Relaxed structures from a DFT study of antisite disorder in NiAl (Pm-3m); long-range order parameter 0.00, where 1 is ordered and 0 random

They can include metastable forms, forms that only their symmetry keeps from distorting, and reference structures, such as a clean host or a free molecule. Many lattices were held, and may come from another functional. Learned potentials proposed many of the starting structures, and made any amorphous part.

A periodic cell (106 Al and 106 Ni atoms), relaxed in PBEsol with the lattice free:
212
Lattice="0.0332 -12.0862 5.7602 2.6387 -6.5294 -12.4766 12.9305 3.1044 3.1305" pbc="T T T"
Ni 4.038 -7.724 -10.671
Ni 5.278 -9.799 -9.842
Al 2.683 -9.669 -9.827
Al 2.374 -6.025 -9.394
Al 10.3 -6.278 -9.275
Al 5.43 -6.111 -9.224
Ni 7.822 -6.116 -9.176
Ni 9.106 -8.186 -8.372
Al 6.717 -8.436 -8.337
Ni 11.77 -8.209 -8.264
Al 3.974 -8.049 -8.248
Al 9.122 -10.66 -8.091
Al 4.122 -10.762 -7.93
Ni 6.649 -10.806 -7.798
Al 9.127 -4.505 -7.679
Al 3.813 -4.692 -7.58
Ni 14.242 -4.655 -7.646
Ni 6.417 -4.497 -7.554
Ni 11.655 -4.64 -7.528
Al 7.908 -12.775 -6.994
Ni 5.303 -6.749 -6.79
Al 7.828 -6.666 -6.806
Al 2.691 -12.67 -6.709
Al 5.337 -12.68 -6.717
Ni 2.561 -6.724 -6.691
Ni 10.329 -6.537 -6.702
Ni 12.982 -6.717 -6.625
Ni 5.283 -15.186 -6.504
Al 10.377 -8.957 -6.495
Al 2.627 -9.203 -6.198
Al 12.881 -9.194 -6.229
Ni 8 -9.135 -6.234
Al 2.924 -15.418 -6.099
Al 5.612 -9.306 -6.131
Ni 15.462 -9.177 -6.091
Ni 10.398 -3.113 -6
Ni 12.843 -3.142 -5.989
Al 5.137 -2.989 -5.973
Al 8.055 -2.91 -5.92
Ni 6.511 -17.311 -5.467
Ni 3.997 -17.402 -5.364
Al 11.736 -11.334 -5.283
Al 9.018 -11.084 -5.257
Ni 3.964 -11.042 -5.3
Al 14.415 -11.295 -5.189
Al 6.345 -5.171 -5.177
Al 13.998 -5.061 -5.208
Ni 6.644 -11.29 -5.103
Ni 11.566 -5.212 -5.057
Ni 8.846 -5.065 -5.064
Al 3.446 -4.937 -5.069
Ni 11.704 -13.778 -4.853
Al 6.61 -13.695 -4.781
Al 4.09 -7.472 -4.794
Ni 3.96 -13.57 -4.716
Ni 11.625 -7.689 -4.652
Al 9.167 -7.478 -4.697
Al 9.319 -13.829 -4.648
Al 14.049 -7.634 -4.65
Ni 6.58 -7.516 -4.631
Al 11.535 -1.527 -4.517
Ni 14.176 -1.472 -4.343
Al 5.142 -15.707 -4.101
Ni 9.012 -1.478 -4.129
Ni 7.689 -15.677 -3.917
Ni 10.358 -15.819 -3.832
Al 12.792 -15.673 -3.664
Ni 2.676 -15.602 -3.659
Ni 13.068 -9.812 -3.674
Al 10.476 -9.568 -3.651
Ni 7.962 -9.467 -3.653
Ni 2.656 -9.401 -3.741
Al 10.294 -3.753 -3.603
Al 5.44 -9.49 -3.529
Al 12.974 -3.496 -3.506
Ni 10.426 -12.036 -3.329
Al 7.669 -3.477 -3.344
Ni 2.524 -3.388 -3.342
Al 12.885 -12.391 -3.223
Al 5.282 -11.996 -3.172
Al 4.95 -3.385 -3.218
Al 2.62 -11.749 -3.146
Ni 10.358 -6.11 -2.981
Al 7.85 -6.005 -2.954
Ni 13.003 -6.029 -3.048
Al 8.007 -11.909 -2.931
Al 2.567 -5.845 -2.855
Al 5.236 -6.038 -2.837
Ni 14.302 -14.158 -2.498
Ni 9.061 -14.18 -2.304
Al 3.894 -14.006 -2.25
Al 6.673 -14.18 -2.188
Ni 11.588 -14.186 -2.237
Ni 11.629 -8.074 -2.055
Al 14.044 -8.059 -2.091
Ni 1.195 -7.969 -2.126
Al 3.716 -8.01 -2.103
Al 9.101 -7.983 -2.024
Ni 6.568 -7.929 -2.048
Ni 6.441 -1.903 -1.884
Al 1.533 -1.544 -1.921
Al 11.541 -2.023 -1.802
Ni 3.93 -1.746 -1.844
Ni 4.024 -10.434 -1.66
Ni 14.016 -1.986 -1.705
Al 11.737 -10.552 -1.64
Ni 1.179 -10.483 -1.628
Ni 6.61 -10.448 -1.584
Al 8.845 -1.908 -1.624
Al 14.364 -10.628 -1.544
Ni 9.236 -10.407 -1.5
Ni 11.698 -4.46 -1.494
Al 14.255 -4.462 -1.462
Ni 3.863 -4.383 -1.336
Al 1.382 -4.388 -1.176
Al 9.276 -4.561 -1.105
Al 6.419 -4.382 -1.051
Al 10.177 -12.72 -0.882
Al 13.195 -12.945 -0.703
Ni 5.179 -12.662 -0.723
Ni 2.583 -12.407 -0.748
Ni 7.752 -12.609 -0.551
Al 12.854 -6.505 -0.472
Ni 10.39 -6.558 -0.382
Ni 2.566 -6.472 -0.442
Ni 5.133 -6.451 -0.436
Ni 7.771 -6.388 -0.437
Ni 5.262 -0.202 -0.397
Ni 2.72 -15.009 -0.28
Al 2.534 -9.134 -0.166
Al 5.21 -8.876 -0.183
Ni 2.733 -0.29 -0.212
Ni 7.717 -0.242 -0.179
Al 13.047 -0.227 -0.213
Ni 13.012 -9.099 -0.062
Al 10.133 -0.153 -0.129
Al 10.414 -8.918 -0.016
Al 7.762 -8.827 0.023
Ni 5.241 -2.696 0.139
Al 12.847 -2.974 0.229
Ni 10.368 -2.766 0.176
Al 2.776 -2.669 0.211
Ni 7.787 -2.855 0.255
Al 6.335 -11.051 0.731
Ni 3.943 -10.848 0.84
Al 8.979 -11.08 0.901
Ni 1.283 -10.991 0.87
Al 11.726 -10.912 1.018
Al 14.315 -10.943 1.053
Al 11.399 -4.92 1.068
Al 4.161 -4.748 1.096
Ni 9.025 -4.934 1.22
Al 11.619 1.637 1.225
Al 3.66 -13.305 1.303
Ni 6.593 -4.865 1.25
Ni 6.374 1.258 1.288
Ni 1.277 -13.463 1.362
Al 6.475 -13.476 1.418
Al 1.438 -5.175 1.373
Ni 1.406 -7.59 1.482
Ni 6.408 -7.431 1.47
Ni 9.122 1.258 1.487
Ni 9.07 -7.425 1.575
Al 3.879 -7.281 1.608
Al 4.207 -1.07 1.61
Al 11.62 -7.588 1.703
Ni 6.559 -1.257 1.667
Ni 9.064 -1.263 1.753
Al 11.542 -1.311 1.774
Al 2.583 -9.569 2.445
Ni 7.776 -9.525 2.374
Ni 10.309 -9.531 2.419
Ni 12.975 -9.486 2.537
Ni 5.242 -3.2 2.544
Al 5.233 -9.551 2.572
Ni 7.761 -3.236 2.642
Al 10.084 -3.38 2.726
Ni 12.827 -3.301 2.707
Ni 5.2 -11.96 2.837
Ni 2.712 -11.846 2.891
Ni 12.975 2.842 2.858
Al 13.14 -12.003 3.048
Al 10.317 -11.894 3.023
Al 12.974 -5.868 3.102
Ni 5.315 -5.844 3.074
Ni 7.87 -5.831 3.136
Al 7.575 -11.832 3.218
Ni 10.454 -5.906 3.164
Ni 2.795 -5.784 3.206
Al 12.985 0.558 3.298
Al 10.24 0.328 3.46
Al 6.7 -7.854 3.801
Al 1.495 -7.702 3.92
Ni 9.138 -7.966 3.991
Ni 4.046 -7.857 4.03
Al 11.641 -8.059 4.299
Al 11.675 -1.761 4.312
Ni 11.644 -10.554 4.542
Ni 3.936 -10.391 4.461
Ni 9.075 -10.389 4.472
Ni 6.497 -10.234 4.571
Al 1.516 -10.563 4.651
Al 11.729 -4.393 4.734
Ni 9.059 -4.244 4.789
Al 8.109 -6.394 5.459
Ni 10.489 -6.268 5.693
Ni 13.064 -6.287 5.783
Al 5.107 -8.985 6.041
Ni 10.26 -8.806 6.104
Ni 13.134 -8.765 6.055
Al 7.916 -9.094 6.151
Al 11.696 -7.451 7.466

A periodic cell (106 Al and 106 Ni atoms), relaxed in PBEsol with the lattice free:
212
Lattice="-3.4564 5.8882 -10.6439 3.681 -12.0644 -5.5198 -15.5259 -2.2483 -0.0918" pbc="T T T"
Ni 0.121 -6.157 -16.063
Ni -11.139 -6.706 -15.159
Al -1.994 -4.212 -15.04
Ni -7.236 -7.542 -14.941
Al -4.615 -7.229 -14.827
Ni -13.503 -7.274 -14.567
Ni -4.338 -4.667 -14.646
Al -12.944 -4.872 -14.362
Ni -10.44 -4.389 -14.297
Al -9.038 -6.325 -14.025
Al -6.488 -5.56 -13.781
Al -3.754 -2.272 -13.847
Ni -11.592 -8.778 -13.731
Al -0.094 -6.119 -13.706
Ni -2.609 -6.218 -13.641
Ni -6.3 -3.187 -13.62
Ni -9.17 -8.603 -13.527
Ni -12.566 -2.748 -13.277
Al -14.925 -3.165 -13.162
Al -8.612 -3.546 -12.874
Al -11.382 -6.472 -12.822
Al -15.505 -5.752 -12.836
Ni -13.71 -9.33 -12.727
Al -3.228 -8.348 -12.677
Ni -2.439 -3.927 -12.695
Ni -5.355 -0.838 -12.562
Ni -4.954 -6.825 -12.427
Ni -7.413 -7.303 -12.344
Ni -8.356 -1.058 -12.318
Al -4.676 -4.525 -12.154
Al -10.818 -1.622 -12.167
Al -5.386 1.601 -12.235
Ni -0.993 -7.673 -12.082
Ni -1.644 -1.558 -12.068
Al -16.697 -1.494 -12.097
Ni -13.591 -7.022 -11.963
Ni -14.339 -0.897 -12.003
Ni -11.134 1.922 -11.915
Ni -10.817 -4.025 -11.82
Al -13.12 -4.671 -11.573
Ni -0.555 -5.395 -11.408
Ni -6.925 -4.924 -11.411
Al -11.821 -8.517 -11.169
Al -2.774 -6.159 -11.173
Al -9.214 -5.642 -11.175
Al -6.551 -2.447 -11.246
Al -3.824 -2.305 -11.184
Ni -9.4 -8.057 -11.1
Ni -12.553 -10.801 -11.032
Al -5.584 -8.842 -11.049
Al -3.448 0.16 -10.983
Ni -7.054 0.384 -10.843
Ni 0.502 -9.096 -10.707
Ni -12.74 -2.468 -10.677
Al -12.249 -0.018 -10.67
Al -9.566 0.376 -10.672
Al -15.853 0.692 -10.703
Ni -15.37 3.027 -10.652
Ni -6.702 3.132 -10.703
Ni -2.095 -9.503 -10.635
Al 1.059 -6.888 -10.489
Ni -11.452 -6.141 -10.47
Al -1.755 -3.577 -10.458
Al -15.301 -3.327 -10.498
Al -9.159 -2.677 -10.529
Ni -9.273 2.924 -10.513
Al -5.894 5.444 -10.526
Al -3.076 2.858 -10.408
Al -13.087 3.655 -10.344
Ni -14.904 -5.789 -10.238
Ni -5.052 -6.249 -10.123
Al -7.387 -6.986 -9.911
Al -7.976 -9.615 -9.812
Ni -5.292 -1.011 -9.822
Ni -5.066 -3.87 -9.744
Ni -10.345 -9.982 -9.588
Ni -1.179 -7.513 -9.614
Ni -2.028 -1.299 -9.573
Al -5.256 1.483 -9.595
Ni -4.133 -10.296 -9.504
Ni -17.377 2.325 -9.521
Al -11.123 -3.879 -9.409
Al -14.275 -1.063 -9.372
Al -13.186 -7.162 -9.26
Ni -13.79 1.435 -9.294
Al -11.236 2.136 -9.269
Al -3.657 -7.853 -9.227
Al -7.356 -4.197 -9.169
Ni -10.656 -1.245 -9.199
Al -16.945 -1.312 -9.056
Ni -4.828 3.887 -9.075
Al -7.847 -0.982 -8.997
Al -10.302 -7.608 -8.908
Al -0.4 -5.448 -8.899
Al -7.698 1.804 -8.944
Al -12.572 -9.826 -8.732
Al -13.58 -4.446 -8.748
Ni -5.998 -8.544 -8.555
Al -3.179 -5.126 -8.464
Al -9.139 -11.775 -8.361
Al -6.232 -11.133 -8.402
Al -3.878 -2.344 -8.416
Al -1.987 -9.412 -8.256
Ni -3.621 0.342 -8.322
Al -0.725 -2.85 -8.17
Ni -9.148 -2.967 -8.133
Al 0.481 -8.359 -7.963
Ni -15.341 -2.812 -8.014
Ni -12.706 -2.33 -8.031
Al -15.923 0.966 -7.974
Ni -11.495 -11.797 -7.866
Al -5.78 -5.997 -7.894
Ni -11.735 -5.837 -7.87
Ni -6.354 -2.411 -7.917
Ni -9.409 3.105 -7.948
Al -12.279 0.033 -7.796
Al -9.318 -5.375 -7.713
Al -3.061 2.921 -7.655
Ni -6.026 -0.062 -7.648
Al -9.712 0.588 -7.603
Ni -14.414 -6.396 -7.41
Ni -5.305 2.125 -7.39
Al -4.118 -10.497 -7.163
Ni -2.017 -7.206 -7.185
Al -10.348 -9.604 -7.104
Al -7.722 -7.75 -7.009
Al -2.085 -0.976 -7.034
Ni -4.896 -4.046 -6.933
Ni -14.445 -0.655 -6.931
Ni 1.914 -10.336 -6.749
Ni -7.326 -4.446 -6.744
Al -11.299 -3.772 -6.706
Ni -11.332 2.185 -6.675
Al -0.496 -10.793 -6.561
Al -4.603 -7.96 -6.568
Ni -10.708 -1.417 -6.575
Ni -8.074 -0.853 -6.567
Al -12.449 -7.763 -6.498
Ni -10.045 -7.226 -6.455
Ni -2.66 -3.346 -6.46
Ni -1.533 1.349 -6.49
Ni -7.717 1.57 -6.523
Al -13.803 1.791 -6.543
Ni -13.076 -10.178 -6.422
Al -0.92 -5.069 -6.449
Ni -13.701 -4.099 -6.421
Ni -4.446 -1.488 -6.309
Al -7.191 -10.356 -6.064
Ni -9.328 -11.383 -5.972
Al -3.98 0.844 -5.952
Ni -5.446 -12.011 -5.9
Al -3.429 -5.666 -5.84
Al -8.983 -2.878 -5.796
Ni -0.486 -2.59 -5.834
Ni -2.671 -11.545 -5.57
Ni 0.037 -8.598 -5.637
Al -15.514 -2.563 -5.503
Al -6.487 -2.403 -5.516
Al -12.892 -2.074 -5.466
Al -11.601 -11.828 -5.352
Al -2.257 -8.942 -5.359
Ni -5.816 -6.133 -5.437
Ni -11.808 -5.641 -5.314
Ni -12.302 0.263 -5.281
Ni -8.795 -8.902 -5.18
Ni -6.233 0.164 -5.214
Ni -9.741 0.675 -5.212
Al 0.917 -6.484 -5.1
Al -8.342 -5.794 -5.08
Al -14.187 -6.003 -5.019
Ni -11.214 -9.274 -4.905
Ni -2.373 -0.536 -4.772
Al -4.71 -9.973 -4.717
Ni -1.56 -6.601 -4.577
Al -4.406 -3.558 -4.62
Al -14.62 -0.18 -4.63
Al -6.889 -7.958 -4.185
Al -1.588 -4.052 -4.192
Al -10.758 -1.295 -4.134
Al -10.414 -7.1 -4.001
Al -10.365 -4.093 -3.995
Al -4.524 -0.946 -3.954
Ni -12.879 -7.604 -3.855
Al -4.146 -7.335 -3.902
Ni -13.973 -3.753 -3.934
Al -7.989 -0.818 -3.903
Ni -7.997 -3.68 -3.83
Al -1.626 1.658 -3.841
Ni 2.305 -8.006 -3.741
Ni -3.944 1.363 -3.551
Ni -0.885 -1.818 -3.543
Ni -3.472 -5.234 -3.252
Al -6.386 -5.376 -3.101
Ni -6.043 -2.541 -2.98
Ni 0.2 -5.614 -2.869
Al -12.363 -5.302 -2.903
Ni -3.112 -2.59 -2.848
Ni -8.814 -5.851 -2.613
Ni -12.006 -2.851 -2.634
Ni -6.077 0.242 -2.62
Al -15.443 -2.192 -2.45
Al 0.486 -3.326 -2.418
Ni -9.407 -2.18 -2.34
Ni -2.593 -0.295 -2.306
Al -4.676 -3.986 -1.652
Al -10.26 -4.218 -1.359
Ni -13.93 -3.847 -1.392
Al -4.684 -1.306 -1.339
Al -11.211 -0.96 -1.323
Ni -1.134 -1.954 -1.186
Al -7.378 -1.455 -1.215
Ni -13.591 -1.467 -1.047

A periodic cell (106 Al and 106 Ni atoms), relaxed in PBEsol with the lattice free:
212
Lattice="0.3607 -5.4817 12.0639 -8.2361 9.0183 6.1572 -11.1252 -8.7794 -3.6544" pbc="T T T"
Ni -12.489 -7.359 -2.315
Ni -9.711 -7.493 -1.67
Al -6.973 -4.229 -1.23
Al -11.161 -5.76 -0.729
Ni -13.744 -5.568 -0.653
Al -11.443 -8.424 -0.377
Ni -8.648 -5.694 -0.161
Ni -8.216 -2.502 -0.027
Ni -11.031 -2.333 0.131
Al -5.02 -3.181 0.377
Ni -12.574 -6.816 0.954
Ni -9.757 -7.637 1.144
Al -12.54 -4.22 1.236
Ni -15.045 -4.094 1.156
Ni -7.056 -4.287 1.33
Al -9.557 -3.956 1.291
Al -9.571 -1.003 1.501
Al -6.727 -1.555 1.644
Ni -4.191 -1.115 1.59
Ni -12.166 -0.784 1.667
Al -3.642 1.515 1.7
Al -1.56 -1.235 1.778
Al -11.746 -8.707 2.197
Al -5.3 -5.622 2.241
Ni -6.941 2.236 2.224
Al -8.253 -6.063 2.512
Al -11.042 -5.954 2.494
Al -3.005 -3.265 2.459
Al -16.302 -2.308 2.563
Ni -13.857 -5.87 2.682
Ni -10.951 -2.633 2.731
Ni -13.729 -2.438 2.673
Al -16.387 0.758 2.667
Ni -5.418 -3.156 2.928
Ni -8.311 -2.642 2.922
Al -13.88 0.107 3.023
Ni -8.007 0.108 3.039
Al -5.577 0.385 3.09
Al -10.879 0.567 3.169
Al -5.014 3.334 3.152
Ni -2.682 0.236 3.37
Al -15.16 -4.204 3.643
Al -10.095 -10.49 3.651
Ni -12.291 -4.339 3.728
Ni -9.572 -4.486 3.803
Al -9.858 -7.766 3.928
Al -18.105 -0.878 3.973
Al -8.91 2.103 4.045
Ni -12.332 -7.276 4.121
Al -4.051 -1.593 4.133
Al -7.243 4.173 4.129
Ni -1.544 -1.798 4.233
Ni -12.166 -1.023 4.25
Al -7.04 -4.25 4.322
Ni -9.604 -1.147 4.272
Ni -15.125 2.011 4.315
Al -6.699 -7.889 4.414
Ni -6.732 -1.464 4.425
Al -4.13 -4.607 4.461
Ni -12.06 4.987 4.481
Ni -3.991 1.773 4.618
Ni -6.586 1.91 4.644
Al -11.587 2.417 4.945
Ni -9.595 4.393 4.88
Al -13.554 -2.676 5.07
Ni -8.544 -9.225 5.219
Ni -8.381 -6.275 5.214
Al -13.647 -5.531 5.215
Ni -11.025 -2.999 5.254
Al -10.914 -5.665 5.362
Al -16.42 -2.269 5.352
Ni -5.835 -6.023 5.495
Ni -8.582 -2.865 5.469
Al -13.533 0.546 5.648
Al -5.374 0.058 5.704
Al -16.303 0.426 5.694
Ni -5.147 -2.958 5.814
Ni -2.913 -0.212 5.847
Ni -13.556 3.414 5.884
Al -10.699 0.038 5.961
Ni -8.1 0.392 5.986
Al -8.272 6.168 5.985
Ni -10.645 -7.952 6.134
Al -10.414 -10.396 6.215
Al -2.691 -2.573 6.276
Al -13.168 -7.849 6.367
Ni -10.775 6.348 6.358
Ni -15.293 -4.07 6.464
Ni -5.297 2.765 6.469
Al -7.644 3.129 6.485
Ni -12.602 -10.083 6.739
Al -11.29 4.055 6.711
Ni -7.216 -4.429 6.773
Ni -12.428 -1.45 6.806
Ni -7.128 -7.964 6.854
Al -6.946 -1.842 6.893
Al -4.351 -4.9 7.004
Ni -9.646 -4.527 6.962
Al -18.39 -1.282 7.048
Al -12.308 -3.985 7.109
Ni -15.023 1.894 7.104
Ni -12.128 1.817 7.189
Al -1.603 -4.83 7.278
Al -10.157 -2.244 7.315
Al -14.722 -1.838 7.279
Al -9.698 1.969 7.451
Al -9.058 -6.752 7.645
Al -3.728 1.176 7.567
Ni -9.198 4.519 7.611
Ni -11.676 -6.247 7.729
Al -14.3 -5.92 7.72
Ni -4.521 -1.165 7.71
Ni -9.037 -9.254 7.82
Al -6.461 0.971 7.83
Ni -6.466 4.82 7.775
Ni -6.056 -6.193 8.043
Ni -3.437 -6.778 8.15
Al -1.817 -0.811 8.07
Ni -16.71 -5.722 8.195
Ni -16.795 -2.512 8.231
Al -10.398 -13.511 8.344
Ni -6.655 -10.03 8.281
Al -11.259 -8.665 8.31
Ni -5.686 -3.386 8.338
Al -8.643 -0.381 8.281
Al -16.341 0.076 8.406
Ni -11.034 0.059 8.432
Al -13.505 0.242 8.378
Ni -0.84 -2.975 8.466
Ni -10.729 -11.025 8.689
Ni -13.454 -7.925 8.751
Ni -8.254 -2.766 8.754
Ni -8.096 6.282 8.837
Al -5.157 -8.269 8.893
Al -13.327 -10.475 9.032
Ni -7.903 -5.108 9.075
Al -12.755 -2.336 9.102
Al -5.401 2.977 9.056
Ni -10.987 3.246 9.07
Al -10.44 -4.548 9.194
Al -15.164 -3.886 9.214
Al -3.313 -2.809 9.192
Ni -7.987 2.974 9.174
Ni -7.639 -7.96 9.334
Ni -12.902 -4.749 9.394
Al -8.408 -11.08 9.479
Ni -2.256 -5.137 9.512
Al -4.606 -5.068 9.622
Ni -14.929 -1.275 9.645
Ni -4.742 0.761 9.695
Al -5.985 -1.46 9.776
Al -17.96 -4.157 9.855
Al -10.375 -1.508 10.008
Al -9.579 1.332 10.12
Al -11.781 -6.739 10.241
Al -14.643 -6.459 10.315
Al -12.274 1.673 10.331
Al -9.538 4.697 10.259
Al -6.794 4.774 10.39
Al -9.564 -9.017 10.456
Al -6.899 1.13 10.5
Ni -12.027 -9.186 10.608
Ni -14.648 -8.98 10.605
Ni -8.225 -0.897 10.57
Ni -12.637 -0.61 10.634
Al -6.42 -6.536 10.698
Al -9.004 -6.445 10.69
Ni -6.372 -3.732 10.679
Ni -4.01 -6.992 10.83
Al -1.163 -3.53 10.834
Ni -16.47 -2.615 10.839
Ni -3.733 -1.029 10.82
Al -8.762 -3.715 11.014
Ni -11.544 -3.224 10.998
Ni -13.956 -3.125 11.159
Al -2.319 -5.661 11.823
Ni -13.143 -5.285 11.824
Ni -10.581 -5.237 11.824
Ni -10.777 2.781 11.794
Al -8.227 2.98 11.813
Al -15.883 -4.648 11.932
Ni -10.701 0.216 11.865
Al -14.488 -1.002 12.066
Ni -8.424 5.741 12.072
Al -13.27 -7.72 12.237
Al -4.778 0.556 12.238
Al -5.108 -5.001 12.311
Ni -18.151 -3.747 12.312
Ni -7.514 -2.297 12.414
Al -5.094 -2.259 12.358
Ni -7.445 -5.192 12.507
Al -10.026 -1.997 12.563
Ni -12.939 1.003 12.615
Al -8.251 0.06 12.685
Ni -12.397 -1.534 13.017
Al -16.413 -2.332 13.132
Ni -14.873 -6.261 13.231
Al -11.912 -3.83 13.299
Ni -17.454 -6.304 13.482
Ni -9.079 -3.882 13.636
Ni -14.299 -3.43 13.635
Al -6.648 1.889 13.685
Ni -9.307 1.868 13.772
Ni -6.173 -0.624 13.918
Al -10.87 -0.106 14.207
Ni -8.538 -1.437 14.492
Ni -10.655 -2.429 14.931
Al -13.03 -2.141 15.325
Ni -7.711 0.766 15.513
Al -8.192 3.112 15.615
Al -5.176 0.783 15.687
Al -10.039 1.333 16.14
